Relaxed structures from a DFT study of the aqueous equilibrium [Al(H2O)6]³⁺ + P2O7⁴⁻ ⇌ [Al(HP2O7)(OH)(H2O)3]⁻ + 2 H2O; ligand, in any protonation state: pyrophosphate

They can include metastable forms and fragments. Learned potentials proposed many of the starting structures.

A dissolved species (1 Al, 8 H, 11 O and 2 P atoms, charge -1, singlet), relaxed in B3LYP-D4 in a continuum of water:
22
pbc="F F F"
Al 0.436 -0.467 -0.228
O 0.007 0.381 1.408
P -0.359 1.87 1.479
O -0.583 2.457 2.82
O 0.763 2.646 0.674
O -1.705 2.037 0.608
P -2.171 1.043 -0.643
O -0.816 0.51 -1.183
O -2.947 -0.098 -0.012
O -2.896 1.921 -1.608
O 1.771 0.708 -0.663
O -0.982 -1.797 0.103
O 0.901 -1.613 -1.76
O 1.596 -1.67 0.828
H 2.654 0.485 -0.34
H 1.278 1.98 0.072
H -1.861 -1.292 0.133
H -0.915 -2.314 0.921
H 0.21 -2.187 -2.131
H 1.338 -1.174 -2.508
H 1.953 -1.307 1.656
H 2.33 -2.122 0.378

A dissolved species (1 Al, 10 H, 12 O and 2 P atoms, charge -1, singlet), relaxed in B3LYP-D4 in a continuum of water:
25
pbc="F F F"
Al 0.38 -1.049 -0.81
O 0.214 -0.536 0.943
P 0.419 0.71 1.829
O 0.93 1.872 0.972
O 1.159 0.416 3.09
O -1.095 1.151 2.288
P -2.192 2.02 1.461
O -2.664 1.198 0.289
O -3.223 2.504 2.419
O -1.318 3.262 0.947
O 0.594 -1.754 -2.44
O 2.291 -1.514 -0.371
O -1.469 -0.586 -1.088
O -0.145 -2.854 -0.181
O 0.939 0.756 -1.341
H -0.375 2.965 0.799
H 0.603 -1.13 -3.176
H 2.738 -1.008 0.327
H 2.907 -1.566 -1.12
H -1.762 -0.479 -2.005
H -1.915 0.143 -0.528
H 0.038 -3.071 0.748
H 0.149 -3.612 -0.711
H 1.02 1.341 -0.516
H 1.776 0.823 -1.827

A dissolved species (1 Al, 8 H, 11 O and 2 P atoms, charge -1, singlet), relaxed in B3LYP-D4 in a continuum of water:
22
pbc="F F F"
Al -0.37 0.547 0.188
O 0.536 -0.218 -1.323
P 1.868 -0.961 -1.196
O 2.816 -0.053 -0.326
O 2.515 -1.454 -2.433
O 1.543 -2.258 -0.258
P 0.389 -2.302 0.895
O 0.216 -0.848 1.342
O -0.934 -2.701 0.141
O 0.802 -3.299 1.907
O -1.364 1.434 1.65
O -1.914 -0.414 -0.172
O 1.133 1.511 0.683
O -0.946 2.043 -1.014
H -2.334 1.463 1.594
H -1.065 2.301 1.966
H -2.301 -0.257 -1.043
H -1.469 -1.814 -0.075
H 1.199 2.396 0.299
H 2.229 0.68 0.163
H -1.897 2.243 -1.052
H -0.651 1.959 -1.936

A dissolved species (1 Al, 8 H, 11 O and 2 P atoms, charge -1, singlet), relaxed in B3LYP-D4 in a continuum of water:
22
pbc="F F F"
Al 0.51 -0.362 0.261
O -1.192 -0.895 -0.337
P -1.87 -0.279 -1.57
O -0.806 -0.351 -2.74
O -3.181 -0.834 -1.978
O -2.047 1.288 -1.241
P -1.161 2.142 -0.119
O 0.218 1.429 -0.156
O -1.826 1.892 1.222
O -1.122 3.546 -0.623
O 1.278 -0.814 -1.338
O 2.216 0.182 1.105
O 0.914 -2.154 0.966
O -0.338 -0.082 2.023
H 2.074 -0.319 -1.573
H 0.13 -0.524 -2.331
H 2.526 1.076 0.878
H 2.983 -0.409 1.022
H 1.138 -2.826 0.3
H 0.293 -2.566 1.588
H -0.994 0.683 1.896
H 0.258 0.177 2.744

A dissolved species with 12 outer waters (1 Al, 32 H, 23 O and 2 P atoms, charge -1, singlet), relaxed in B3LYP-D4 in a continuum of water:
58
pbc="F F F"
Al 0.892 -0.528 -0.488
O 1.268 0.635 0.978
P 0.805 2.098 1.036
O 1.307 2.911 2.17
O 1.132 2.732 -0.365
O -0.806 2.032 1.12
P -1.717 0.835 0.453
O -0.815 0.264 -0.672
O -1.919 -0.215 1.534
O -2.959 1.495 -0.062
O 1.601 0.707 -1.719
O 0.099 -1.825 0.707
O 0.577 -1.823 -1.88
O 2.609 -1.337 -0.133
H 2.564 0.65 -1.799
H 1.36 1.95 -1.059
H -0.657 -1.417 1.196
H 0.659 -2.32 1.371
H -0.338 -2.244 -1.86
H 0.672 -1.451 -2.789
H 3.322 -0.754 0.286
H 3.026 -1.864 -0.832
O 1.629 -0.488 3.481
H 1.551 -0.155 2.558
H 0.734 -0.284 3.847
O -4.87 -0.345 -0.982
H -4.488 -1.141 -0.562
H -4.251 0.362 -0.699
O -2.873 2.55 -2.58
H -2.965 2.243 -1.646
H -2.587 1.73 -3.035
O 0.715 -0.195 -4.08
H 1.361 -0.199 -4.801
H 1.116 0.328 -3.336
O -1.95 -0.075 -3.168
H -1.149 -0.119 -3.728
H -1.576 0.069 -2.267
O -1.91 -2.707 -2.011
H -2.159 -1.907 -2.52
H -2.384 -2.614 -1.151
O 1.499 -3.039 2.611
H 1.649 -2.167 3.062
H 2.378 -3.332 2.324
O -3.307 -2.313 0.359
H -3.545 -3.027 0.969
H -2.848 -1.628 0.901
O -0.997 0.102 4.082
H -1.358 0.036 3.162
H -1.104 1.033 4.325
O 3.56 1.557 3.196
H 3.016 0.831 3.565
H 2.874 2.172 2.853
O 4.41 0.231 0.931
H 5.236 -0.212 1.179
H 4.117 0.715 1.747
O -0.667 4.184 -2.069
H -0.115 3.685 -1.438
H -1.424 3.588 -2.274

A dissolved species with 12 outer waters (1 Al, 32 H, 23 O and 2 P atoms, charge -1, singlet), relaxed in B3LYP-D4 in a continuum of water:
58
pbc="F F F"
Al -0.751 0.97 0.084
O 0.144 0.507 -1.488
P 1.296 -0.503 -1.627
O 2.416 -0.187 -0.655
O 1.687 -0.735 -3.061
O 0.627 -1.925 -1.124
P -0.365 -2.069 0.139
O -0.306 -0.726 0.88
O -1.811 -2.189 -0.468
O 0.043 -3.278 0.899
O -1.518 1.625 1.699
O -2.394 0.282 -0.494
O 1.003 1.55 0.842
O -1.013 2.716 -0.667
H -2.495 1.589 1.807
H -1.064 1.719 2.592
H -2.619 0.565 -1.392
H -2.199 -1.224 -0.555
H 1.237 2.477 0.678
H 1.711 0.996 0.405
H -1.875 3.174 -0.461
H -0.828 2.833 -1.643
O -3.361 3.84 -0.013
H -3.829 3.069 0.381
H -3.895 4.097 -0.781
O 0.363 -2.703 -4.463
H 0.845 -2.003 -3.962
H 0.714 -2.643 -5.363
O -4.151 1.443 1.112
H -3.671 0.863 0.456
H -4.895 0.933 1.465
O 2.26 -4.085 4.599
H 2.194 -4.182 5.56
H 1.332 -3.921 4.291
O 0.522 -0.696 3.537
H 0.287 -0.695 2.582
H 1.482 -0.939 3.572
O -0.224 -3.396 3.652
H -0.174 -3.47 2.671
H -0.082 -2.433 3.789
O 3.106 -1.6 3.608
H 2.91 -2.461 4.041
H 3.161 -1.83 2.648
O 0.467 1.001 -4.737
H -0.251 0.506 -5.162
H 0.914 0.347 -4.137
O 2.206 2.214 -6.519
H 1.604 1.737 -5.9
H 2.799 1.528 -6.861
O -0.33 1.784 4.027
H 0.4 2.422 4.007
H 0.098 0.887 3.962
O -0.463 3.124 -3.239
H -0.166 2.341 -3.767
H -1.204 3.501 -3.738
O 3.042 -2.345 0.956
H 2.863 -1.563 0.379
H 2.202 -2.839 0.956
